Relaxed surfaces of BiTaO4 (Pnna)

Miller indices refer to the conventional cell with roughly a = 5.6 Å, b = 11.8 Å, c = 5.0 Å. A slab's termination, or an adsorbate's site, needn't be the most stable one. Unless it was free, the lattice is the bulk crystal's, which may come from another functional.

A (132) slab (24 Bi, 96 O and 24 Ta atoms), relaxed in r2SCAN with the first 54 atoms held:
144
Lattice="12.3681 0 0 -3.1707 13.6413 0 0 0 26.5285" pbc="T T F"
Ta 1.225 13.533 11.066
O 6.335 0.683 11.158
O 6.871 4.704 11.186
O 11.524 2.161 11.396
O -0.308 6.182 11.424
Ta 1.631 6.973 11.516
O 8.582 2.331 11.691
O 3.286 7.859 11.77
O -2.997 13.247 11.844
Bi 4.869 3.785 11.899
Bi 3.284 10.606 11.899
O 8.228 9.359 12.048
Ta 7.99 0.464 12.053
O 3.768 1.282 12.191
O 4.759 12.121 12.213
O 5.286 9.53 12.343
O 9.447 6.728 12.365
Ta 5.225 7.545 12.502
O 1.817 12.291 12.507
Bi 8.346 4.224 12.656
O 0.673 8.404 12.711
Bi 6.761 11.045 12.656
O 9.929 0.151 12.785
O 4.633 5.678 12.864
Ta 11.584 1.036 13.04
O 1.155 1.827 13.131
O 1.691 5.848 13.159
O 6.344 3.305 13.37
O 6.881 7.326 13.397
Ta 8.819 8.117 13.489
O 3.402 3.476 13.664
O -1.893 9.003 13.744
O 7.363 0.749 13.818
Bi -0.311 4.929 13.873
Bi -1.896 11.75 13.873
Ta 2.81 1.608 14.026
O 3.048 10.503 14.021
O 10.957 2.426 14.164
O -0.421 13.265 14.186
O 4.267 7.872 14.338
O 0.106 10.674 14.316
Ta 0.046 8.689 14.476
O 9.005 13.435 14.48
Bi 3.167 5.368 14.629
Bi 1.581 12.189 14.629
O 7.862 9.548 14.684
O 4.749 1.295 14.758
O -0.546 6.822 14.838
Ta 6.405 2.18 15.013
O 8.343 2.971 15.104
O 8.88 6.993 15.132
O 1.165 4.449 15.343
O 1.701 8.471 15.371
Ta 3.64 9.261 15.462
O -0.916 4.329 6.387
O 3.065 13.033 7.485
O 5.911 13.374 7.527
O 1.631 5.374 7.633
O 2.698 9.799 7.622
Bi 1.163 8.343 7.839
Ta -0.176 4.833 7.874
O 6.487 6.684 7.984
O 7.351 10.786 7.977
Bi 2.737 1.111 8.08
Bi 7.569 0.885 8.334
O 3.527 7.003 8.297
O -0.081 9.893 8.42
Ta 3.03 11.454 8.442
O -1.358 12.894 8.376
O 7.912 3.976 8.615
Bi 5.231 8.137 8.703
O -1.221 6.15 8.756
Ta 3.22 5.139 8.866
Ta 6.683 12.192 8.865
O 2.7 3.304 8.962
O -0.252 3.407 9.127
O 4.731 11.31 9.081
O 5.038 4.814 9.225
O 8.3 13.169 9.236
Ta 7.06 5.386 9.319
O 4.328 0.765 9.354
O 8.522 6.54 9.813
O 1.438 1.196 9.853
O 1.232 8.012 9.93
Bi 8.413 9.446 9.892
O 2.017 11.796 9.947
Bi 9.991 2.661 9.964
Ta -2.346 12.899 10.034
O 8.716 0.22 10.068
O -2.419 10.929 10.107
O -1.89 8.376 10.357
O 2.464 5.472 10.534
Ta 10.36 6.469 10.548
Bi -0.409 10.013 10.45
O 7.013 11.13 10.56
O 5.738 7.312 10.653
Bi 1.141 2.99 10.795
O -0.443 12.585 10.915
O 9.915 4.513 10.968
O 10.488 4.641 15.561
O 5.308 10.21 15.614
Bi 6.895 6.163 15.734
O 2.297 1.841 15.875
Ta 10.043 2.685 15.98
O 5.572 3.681 15.994
O -2.149 11.665 15.968
Bi 5.274 12.782 16.078
O 9.926 0.777 16.172
O 7.284 11.866 16.421
O -0.68 8.934 16.461
Ta 7.211 9.895 16.494
O 6.804 1.142 16.599
Bi 10.412 6.492 16.564
O 2.848 10.999 16.582
Bi 8.82 13.349 16.637
O -0.486 2.614 16.715
O 6.597 7.958 16.676
Ta 0.976 3.767 17.21
O 3.707 8.389 17.174
O 2.998 4.339 17.304
O 8.933 9.625 17.292
O 8.288 5.746 17.402
O 0.134 11.484 17.448
O 5.336 5.849 17.566
Ta 4.815 4.014 17.662
Ta -1.818 10.602 17.664
Bi 2.805 1.017 17.825
O 9.257 3.004 17.772
O 0.123 5.177 17.913
Ta 1.835 11.34 18.086
O 4.945 12.901 18.109
O 4.509 2.15 18.232
Bi 0.466 8.268 18.195
O 6.222 9.901 18.152
Bi 5.298 8.042 18.448
O 1.549 2.47 18.544
O -2.486 12.009 18.552
Bi 6.872 0.81 18.689
Ta 8.212 4.32 18.654
O 6.405 3.78 18.896
O 2.167 12.996 18.906
O -1.046 9.421 19.002
O 1.8 9.762 19.044
O 8.952 4.824 20.141

A (211) slab (20 Bi, 80 O and 20 Ta atoms), relaxed in r2SCAN with the first 48 atoms held:
120
Lattice="11.4637 0 0 4.3348 12.0548 0 0 0 27.0559" pbc="T T F"
O 8.182 7.39 11.324
O 13.863 7.384 11.352
O 11.463 8.543 11.468
Bi 1.765 3.656 11.651
Ta 4.124 6.666 11.667
Bi 9.664 9.683 11.651
Ta 10.617 0.616 11.775
O 3.564 4.774 11.939
O 4.971 8.455 11.89
O 9.77 2.346 12.286
O 5.964 5.883 12.296
O 11.746 5.889 12.268
O 0.878 1.148 12.351
O 6.559 1.142 12.379
O 8.535 4.686 12.361
O 3.278 2.257 12.708
O 6.206 10.631 12.756
Ta 7.689 6.415 12.872
Ta 2.718 0.365 12.979
Bi 5.077 3.375 12.996
Bi 12.976 9.403 12.996
O 11.177 10.542 13.179
O 8.777 11.702 13.294
O 14.458 11.696 13.323
O 3.847 6.887 13.733
O 9.528 6.881 13.761
O 7.128 8.041 13.877
Bi 8.894 3.153 14.06
Ta 11.253 6.164 14.077
Bi 5.329 9.181 14.06
Ta 6.282 0.114 14.184
O 10.693 4.271 14.348
O 12.1 7.953 14.3
O 5.435 1.843 14.695
O 7.412 5.386 14.677
O 13.093 5.381 14.705
O 2.224 0.64 14.788
O 8.007 0.646 14.76
O 4.201 4.183 14.77
O 10.407 1.755 15.117
O 13.334 10.128 15.165
Ta 3.354 5.912 15.281
Bi 12.206 2.873 15.405
Bi 8.641 8.9 15.405
Ta 14.181 11.917 15.388
O 6.842 10.04 15.588
O 4.442 11.2 15.704
O 10.123 11.194 15.732
O 4.279 6.685 6.926
O 9.426 7.365 7.427
O 12.449 3.308 7.522
O 10.539 0.28 7.796
O 9.842 2.983 7.976
Bi 7.848 3.365 8.058
O 8.587 11.865 8.177
Ta 11.44 1.858 8.321
Bi 2.498 4.478 8.277
Bi 10.233 10.579 8.261
Ta 4.978 7.426 8.371
O 1.754 0.925 8.479
O 6.842 7.481 8.517
O 7.476 0.224 8.574
O 4.419 9.148 8.843
O 12.522 8.018 8.908
Ta 8.74 7.21 9.014
Bi 13.738 11.034 8.975
O 8.254 5.133 9.137
Ta 3.425 1.007 9.381
O 9.149 9.104 9.508
O 5.29 1.658 9.842
O 2.906 2.95 9.778
O 4.443 6.296 9.802
O 12.842 5.182 9.889
O 7.864 2.657 10.043
O 10.334 6.418 9.957
O 11.214 1.977 10.133
Ta 12.129 7.062 10.348
O 10.545 11.135 10.365
Ta 6.946 0.976 10.503
Bi 5.769 9.948 10.522
Bi 9.675 4.217 10.639
O 4.063 11.183 10.607
O 8.887 0.165 10.751
O 3.041 0.034 10.879
O 10.93 6.495 16.177
O 5.084 6.364 16.305
Bi 4.295 2.312 16.417
O 2.779 7.401 16.449
Bi 12.536 8.636 16.534
Ta 7.025 5.553 16.553
O 7.761 7.448 16.691
Ta 6.177 11.522 16.708
O 2.757 4.552 16.923
O 6.107 3.871 17.013
O 3.636 0.111 17.099
O 1.129 1.347 17.166
O 8.68 4.871 17.214
O 9.527 0.233 17.254
O 11.065 3.578 17.278
O 9.156 9.479 17.548
Ta 10.546 5.522 17.674
O 5.716 1.395 17.919
Ta 9.566 11.374 18.041
Bi 4.568 7.549 18.08
O 5.784 10.566 18.148
O 13.887 9.435 18.213
O 6.495 6.304 18.482
O 11.464 11.102 18.539
O 12.217 5.603 18.577
Ta 2.53 4.671 18.735
Ta 13.327 11.157 18.685
Bi 11.472 2.051 18.779
Bi 8.073 8.004 18.795
O 9.718 6.719 18.879
Bi 6.123 3.164 18.998
O 4.129 3.546 19.08
O 3.432 6.249 19.26
O 1.522 3.221 19.533
O 8.88 11.219 19.629
O 14.026 11.898 20.129

A (011) slab (12 Bi, 48 O and 12 Ta atoms), relaxed in r2SCAN with the first 30 atoms held:
72
Lattice="5.6596 0 0 0 12.8105 0 0 0 28.729" pbc="T T F"
O 3.642 3.698 12.042
O 2.018 10.103 12.042
O 0.812 3.675 12.095
O 4.847 10.08 12.095
Bi 1.415 1.015 12.451
Bi 4.245 7.42 12.451
O 2.35 6.1 12.614
O 3.31 12.505 12.614
O 5.179 5.76 13.419
O 0.48 12.165 13.419
O 5.179 1.819 13.511
Ta 4.889 3.789 13.465
O 0.48 8.224 13.511
Ta 0.77 10.195 13.465
O 2.35 1.479 14.316
O 3.31 7.884 14.316
Bi 4.245 0.158 14.479
Bi 1.415 6.564 14.479
O 0.812 3.904 14.834
O 4.847 10.309 14.834
O 3.642 3.881 14.888
O 2.018 10.286 14.888
Ta 2.059 2.82 15.761
Ta 3.6 9.225 15.761
O 3.642 1.758 16.634
O 2.018 8.163 16.634
O 0.812 1.735 16.687
O 4.847 8.141 16.687
Bi 4.245 5.481 17.043
Bi 1.415 11.886 17.043
Bi 2.003 3.542 7.546
Bi 3.657 9.947 7.546
O 3.408 2.018 7.564
O 2.252 8.423 7.564
O 3.296 5.26 7.673
O 2.363 11.665 7.673
O 0.391 0.883 8.247
O 5.269 7.288 8.247
O 5.428 3.868 8.681
O 0.231 10.273 8.681
Ta 4.659 5.638 8.895
Ta 1 12.044 8.895
Bi 4.494 1.993 9.29
Bi 1.166 8.398 9.29
O 2.383 3.503 9.661
O 3.276 9.908 9.661
O 0.745 5.794 10.213
O 4.915 12.2 10.213
O 3.593 5.962 10.399
O 2.067 12.367 10.399
Ta 2.02 4.736 11.093
Ta 3.64 11.141 11.093
O 2.36 4.131 17.301
O 3.299 10.537 17.301
O 5.229 3.84 17.933
O 0.431 10.246 17.933
Ta 4.936 1.856 17.968
Ta 0.724 8.261 17.968
O 0.434 6.336 18.198
O 5.226 12.741 18.198
O 3.387 5.845 19.027
O 2.272 12.251 19.027
Bi 1.335 4.525 19.092
Bi 4.325 10.93 19.092
O 3.735 2.01 19.503
O 0.778 2.191 19.468
O 1.924 8.416 19.503
O 4.882 8.596 19.468
Ta 2.19 1.065 20.027
Ta 3.47 7.47 20.027
O 2.204 0.717 21.724
O 3.456 7.122 21.724

A (231) slab (20 Bi, 80 O and 20 Ta atoms), relaxed in r2SCAN with the first 50 atoms held:
120
Lattice="11.4637 0 0 1.5406 13.9199 0 0 0 26.6107" pbc="T T F"
O 9.153 13.041 11.145
O 7.899 1.748 11.294
O 1.053 4.415 11.623
O 6.734 4.399 11.647
O 1.407 1.519 11.66
Ta 8.459 3.617 11.694
Bi 9.412 0.07 11.801
Bi 10.182 7.03 11.801
Ta 12.157 10.519 11.787
O 4.617 2.68 11.989
O 10.299 2.665 12.013
O 3.411 8.265 12.002
O 4.334 5.447 12.157
O 8.383 8.036 12.368
O 9.306 5.218 12.523
O 2.419 10.819 12.511
O 8.1 10.803 12.536
Ta 0.56 2.964 12.737
Bi 2.535 6.453 12.723
Bi 3.306 13.413 12.723
Ta 4.258 9.866 12.83
O 5.983 9.084 12.877
O 11.664 9.069 12.902
O 11.311 11.964 12.865
O 4.818 11.735 13.231
O 3.564 0.443 13.38
O 8.535 0.214 13.746
O 2.399 3.094 13.733
O 8.182 3.109 13.709
Ta 4.124 2.312 13.78
Bi 5.847 5.725 13.888
Ta 7.823 9.214 13.873
Bi 6.617 12.685 13.888
O 0.283 1.375 14.075
O 5.964 1.359 14.099
O 10.54 6.959 14.088
O 11.463 4.142 14.243
O 4.048 6.731 14.454
O 4.971 3.913 14.609
O 3.765 9.498 14.622
O 9.547 9.513 14.598
Ta 7.689 1.659 14.824
Bi 9.664 5.148 14.809
Bi 10.434 12.108 14.809
Ta 11.387 8.561 14.917
O 1.648 7.779 14.964
O 7.329 7.763 14.988
O 6.976 10.659 14.951
O 11.947 10.43 15.317
O 12.233 13.057 15.466
O 9.969 4.759 7.315
O 7.859 6.832 7.78
O 10.519 7.916 7.891
O 1.865 5.822 7.961
O 11.716 12.006 8.029
O 5.618 12.287 8.194
Bi 10.114 2.977 8.348
Ta 9.662 6.353 8.333
Bi 10.455 10.045 8.549
O 0.481 0.49 8.778
O 3.147 11.433 8.782
Ta 1.695 12.56 8.984
O 0.646 3.271 9.066
O 8.364 10.233 9.235
Ta 1.424 5.189 9.529
Bi 6.94 7.573 9.488
Bi 2.056 1.709 9.636
O 5.687 2.888 9.6
O 11.023 5.774 9.629
O 5.543 5.928 9.588
Ta 4.934 11.869 9.745
Bi 3.05 8.542 9.838
O 8.982 3.838 9.874
O 3.188 4.141 9.895
O 8.751 6.716 10.088
O 1.255 9.576 10.157
Ta 4.959 4.447 10.544
O 2.069 6.73 10.551
O 4.114 13.356 10.648
O 4.527 10.149 10.691
O 10.413 10.591 10.679
O 6.665 12.057 10.682
O 12.627 12.374 10.748
Bi 5.888 1.258 10.833
Ta 8.423 11.337 10.827
Ta 11.423 0.841 15.783
Bi 2.494 10.919 15.777
O 1.718 0.121 15.928
O 9.433 1.587 15.932
O 3.855 2.029 15.92
O 8.76 13.724 15.862
O 5.809 12.742 15.963
O 6.314 5.448 16.06
Ta 3.423 7.731 16.066
O 7.128 2.601 16.454
O 11.095 5.462 16.523
O 5.194 8.037 16.716
O 10.864 8.34 16.737
Bi 5.332 3.636 16.773
Ta 3.448 0.309 16.866
O 2.839 6.25 17.022
O 8.823 6.404 16.982
O 2.696 9.29 17.011
Bi 6.326 10.469 16.975
Bi 1.442 4.605 17.123
Ta 6.959 6.989 17.082
O 11.482 1.945 17.376
O 7.737 8.907 17.545
Ta 8.228 13.538 17.627
O 5.235 0.745 17.829
O 7.901 11.688 17.833
Bi 9.391 2.133 18.061
Ta 10.184 5.825 18.278
Bi 9.732 9.201 18.262
O 4.305 13.811 18.417
O 8.13 0.172 18.581
O 6.517 6.356 18.649
O 9.327 4.262 18.72
O 11.987 5.346 18.83
O 9.877 7.419 19.296

A (110) slab (8 Bi, 32 O and 8 Ta atoms), relaxed in r2SCAN with the first 20 atoms held:
48
Lattice="4.9846 0 0 0 13.0879 0 0 0 26.7452" pbc="T T F"
Ta 1.246 7.222 11.402
O 0.029 0.084 11.641
O 0.437 2.839 11.753
Bi 3.884 4.283 12.097
Bi 1.391 10.827 12.097
O 0.437 5.727 12.441
O 0.029 8.482 12.553
Ta 1.246 1.344 12.792
O 2.463 7.331 13.105
O 2.055 12.686 13.307
O 2.929 10.191 13.438
O 2.521 2.459 13.64
Ta 3.738 8.445 13.954
O 4.955 1.308 14.192
O 4.547 4.063 14.304
Bi 1.101 5.507 14.648
Bi 3.593 12.051 14.648
O 4.547 6.95 14.992
O 4.955 9.705 15.105
Ta 3.738 2.568 15.343
O 3.578 4.31 7.267
O 2.953 7.275 8.061
Bi 4.952 3.098 8.317
O 1.099 4.972 8.363
Ta 2.821 5.446 8.619
O 4.085 0.835 8.811
Bi 3.65 8.821 9.254
O 3.826 4.111 9.778
O 4.926 7.403 10.038
Ta 3.592 0.182 10.435
O 2.461 6.128 10.486
O 2.714 11.585 10.53
O 2.172 8.907 10.786
O 2.442 1.394 11.121
O 2.542 8.395 15.624
O 2.812 0.882 15.96
O 2.271 11.293 16.215
O 2.524 3.661 16.259
Ta 1.393 9.607 16.31
O 0.059 2.387 16.707
O 1.158 5.678 16.967
Bi 1.334 0.968 17.492
O 0.899 8.954 17.934
Ta 2.163 4.344 18.126
O 3.886 4.817 18.382
Bi 0.033 6.691 18.429
O 2.032 2.514 18.685
O 1.407 5.48 19.478

A (100) slab (8 Bi, 32 O and 8 Ta atoms), relaxed in r2SCAN:
48
Lattice="4.9846 0 0 0 11.8009 0 0 0 25.2587" pbc="T T F"
O 2.985 7.866 6.889
O 4.62 10.461 7.171
O 2.7 2.572 7.608
Ta 3.763 8.992 8.007
O 4.971 4.342 8.168
Bi 1.381 5.922 8.163
Bi 0.961 11.707 8.262
O 0.03 7.912 8.923
Ta 3.701 3.109 8.951
O 2.345 9.777 9.006
O 4.585 1.257 9.229
O 2.648 4.779 9.437
O 0.183 10.582 9.994
O 2.117 7.214 10.129
O 2.537 2.33 10.52
Ta 1.198 8.892 10.559
O 4.915 3.605 10.797
Bi 3.87 0.234 11.143
Bi 3.56 5.926 11.132
O 4.783 8.315 11.656
Ta 1.289 2.951 11.831
O 2.311 9.601 11.851
O 0.553 1.104 12.103
O 2.15 4.71 12.207
O 2.844 7.088 12.995
O 4.441 10.693 13.099
O 2.683 2.197 13.351
Ta 3.705 8.847 13.371
O 0.211 3.483 13.546
Bi 1.434 5.872 14.07
Bi 1.124 11.564 14.059
O 0.079 8.193 14.405
Ta 3.796 2.906 14.643
O 2.457 9.468 14.682
O 2.877 4.583 15.073
O 4.81 1.216 15.208
O 2.346 7.019 15.765
O 0.409 10.541 15.973
O 2.649 2.021 16.196
O 4.964 3.886 16.279
Ta 1.293 8.689 16.25
Bi 4.033 0.091 16.94
Bi 3.612 5.876 17.039
O 0.022 7.456 17.034
Ta 1.231 2.806 17.195
O 2.294 9.226 17.594
O 0.374 1.337 18.03
O 2.009 3.932 18.313

A (121) slab (16 Bi, 64 O and 16 Ta atoms), relaxed in r2SCAN with the first 42 atoms held:
96
Lattice="7.5417 0 0 -0.9527 13.9725 0 0 0 28.3712" pbc="T T F"
O -0.173 3.949 11.653
O 6.523 6.737 11.803
O 3.181 12.219 11.792
Ta 1.402 12.687 12.246
Ta 5.173 12.687 12.246
O 2.671 0.66 12.534
Bi 0.81 2.038 12.514
Bi 0.334 9.024 12.514
O -0.59 13.297 12.476
Bi 4.389 1.921 12.698
O 2.528 3.299 12.678
O 4.837 4.634 12.736
Bi 3.913 8.907 12.698
Ta 2.845 5.244 12.966
Ta 6.616 5.244 12.966
O 1.066 5.712 13.42
O 5.266 11.194 13.409
O 5.373 0.01 13.559
O 3.598 6.984 13.577
O 2.195 9.594 13.769
O 1.495 12.272 14.093
O 6.999 3.656 14.279
O 6.299 6.334 14.603
O 4.074 1.946 14.812
O 4.897 8.944 14.794
O 3.229 4.734 14.962
O -0.114 10.216 14.952
Ta 1.878 10.684 15.406
Ta 5.649 10.684 15.406
O 3.657 11.294 15.635
Bi 5.058 0.035 15.673
Bi 4.581 7.021 15.673
O 5.966 12.629 15.693
O 6.776 1.296 15.837
O 1.543 2.631 15.895
Bi 0.619 6.904 15.857
Bi 0.142 13.89 15.857
Ta 3.322 3.241 16.125
Ta 7.093 3.241 16.125
O 5.314 3.709 16.579
O 1.971 9.191 16.568
O 1.126 11.979 16.719
O 2.325 1.359 7.646
O 6.385 8.406 8.332
O 2.927 6.077 8.456
O 3.984 13.434 8.485
O 1.739 9 8.888
O 0.065 0.46 9.036
O 6.009 2.79 9.023
Bi -0.092 10.129 9.074
Ta 2.102 0.889 9.309
Ta 5.822 0.894 9.381
Bi 3.824 4.41 9.406
O 5.691 5.437 9.431
Bi 0.071 4.08 9.522
Bi 3.35 11.775 9.562
O 0.495 6.646 9.696
Ta 2.251 7.367 9.708
Ta 6.072 7.334 9.86
O 3.847 1.538 9.953
O 1.484 13.03 10.024
O 4.247 7.757 10.145
O 1.277 2.322 10.393
O 5.297 11.815 10.516
O 6.701 9.073 10.706
O 2.828 5.544 11.04
O 5.954 0.548 11.195
O 2.038 8.18 11.525
O 0.777 10.942 11.607
O 0.176 4.986 16.764
O 6.456 7.748 16.846
O 3.493 1.408 17.176
O 5.667 10.384 17.331
O 1.793 6.855 17.665
O 3.197 4.113 17.855
O -0.324 13.606 17.978
O 4.247 8.171 18.226
O 7.01 2.898 18.347
O 5.6 0.418 18.419
Ta 2.422 8.594 18.511
Ta 6.244 8.561 18.663
O 0.458 9.282 18.676
Bi 5.144 4.153 18.809
Bi 0.882 11.848 18.849
O 2.803 10.491 18.941
Ta 3.625 1.061 18.99
Bi 4.671 11.518 18.965
Ta 7.345 1.067 19.062
O 1.84 1.496 19.335
Bi 1.045 5.799 19.297
O 2.485 13.138 19.348
O 6.756 6.928 19.483
O 4.511 2.494 19.886
O 5.568 9.851 19.915
O 2.109 7.522 20.039
O 7.122 0.596 20.726

A (141) slab (20 Bi, 80 O and 20 Ta atoms), relaxed in r2SCAN:
120
Lattice="7.5417 0 0 -1.9053 19.0562 0 0 0 26.3473" pbc="T T F"
O -1.658 18.062 7.284
O 4.409 3.179 7.398
O 2.779 17.735 7.401
Bi -1.24 14.751 7.597
Bi 4.101 5.27 7.721
O 2.111 6.214 7.696
O 5.455 12.898 7.794
O 2.798 0.678 7.902
O 0.788 11.605 8.183
O 4.036 7.777 8.303
O 5.784 9.931 8.271
Ta -0.108 18.256 8.323
Ta 4.197 17.965 8.376
O 4.781 15.866 8.652
O 6.016 0.863 8.812
O 0.134 7.941 8.769
O 0.423 16.547 8.765
Ta 2.029 7.652 8.908
Ta 5.745 8.252 8.973
Bi 4.083 2.075 9.058
Bi -1.005 11.796 9.237
Bi 2.513 11.554 9.303
O -0.271 14.138 9.369
O 3.224 4.412 9.482
O 5.77 6.1 9.514
O 2.42 9.455 9.659
Bi 0.005 2.15 9.871
O -0.96 18.844 9.873
O 2.392 15.064 10.14
O 5.827 3.366 10.189
O 3.746 17.531 10.18
O 2.263 6.813 10.518
Ta 0.602 15.401 10.574
Ta 4.303 15.543 10.62
O 0.568 4.577 10.738
O 5.452 8.691 10.748
O 1.278 11.878 10.98
Ta 6.105 5.084 11.074
O 4.541 13.719 11.129
O -1.412 16.008 11.051
Ta 2.414 4.824 11.158
O 0.873 17.186 11.388
O 4.015 11.008 11.698
O 7.241 1.326 11.754
O 2.699 3.129 11.901
O 4.35 5.352 11.863
Bi -1.083 18.344 12.041
Bi 3.666 9.029 12.064
O -0.628 6.585 12.197
O 0.592 14.379 12.184
Bi 2.544 18.33 12.15
Bi -0.215 8.8 12.288
O 3.658 16.242 12.321
O -1.022 12.154 12.386
O 2.512 0.493 12.482
Ta 4.698 12.523 12.714
Ta 0.947 12.416 12.754
O 6.518 4.008 12.865
O 2.041 5.631 13.013
O 4.796 1.688 13.158
O 2.745 12.928 13.19
O 5.501 8.985 13.335
O 1.024 10.608 13.482
Ta 2.844 2.093 13.634
Ta 6.594 2.2 13.593
O 5.029 14.123 13.865
O 1.022 2.462 13.962
O 1.978 17.43 14.027
Bi 0.215 5.815 14.06
O 6.949 0.237 14.163
O 0.628 8.03 14.15
Bi 3.092 15.342 14.197
Bi 3.876 5.587 14.284
Bi -0.822 15.329 14.307
O 4.843 11.487 14.447
O 3.192 9.264 14.485
O 3.527 3.608 14.649
O 0.301 13.29 14.594
O 4.764 16.486 14.96
O 3.001 0.897 15.219
Ta 5.127 9.792 15.19
Ta 1.437 9.531 15.273
O -0.493 17.664 15.296
O 6.263 2.738 15.367
O 2.09 5.925 15.599
O -0.568 10.039 15.609
Ta 1.334 18.129 15.727
O 5.279 7.803 15.83
Ta 5.035 18.271 15.773
O 1.715 11.25 16.158
O 1.891 16.142 16.168
O 3.244 18.608 16.207
Bi -0.005 12.466 16.476
O -0.945 14.828 16.474
O 5.122 5.161 16.688
O 1.772 8.516 16.833
O 4.317 10.203 16.865
O 0.271 0.478 16.978
Bi 5.028 3.062 17.044
Bi 1.005 2.82 17.11
Bi 3.459 12.541 17.289
Ta 1.796 6.364 17.374
Ta 5.512 6.963 17.439
O 1.526 13.753 17.536
O -0.134 6.675 17.578
O 5.213 17.125 17.583
O 0.855 17.806 17.695
O 3.505 6.839 18.044
Ta 5.745 15.416 18.024
Ta 1.44 15.707 17.971
O 1.758 4.685 18.076
O 6.753 3.01 18.165
O 4.744 13.937 18.445
O 2.087 1.718 18.553
Bi 3.441 9.346 18.626
O 5.43 8.402 18.652
Bi -0.665 18.921 18.751
O 3.133 11.437 18.95
O 2.857 15.937 18.946
O -0.247 15.61 19.063
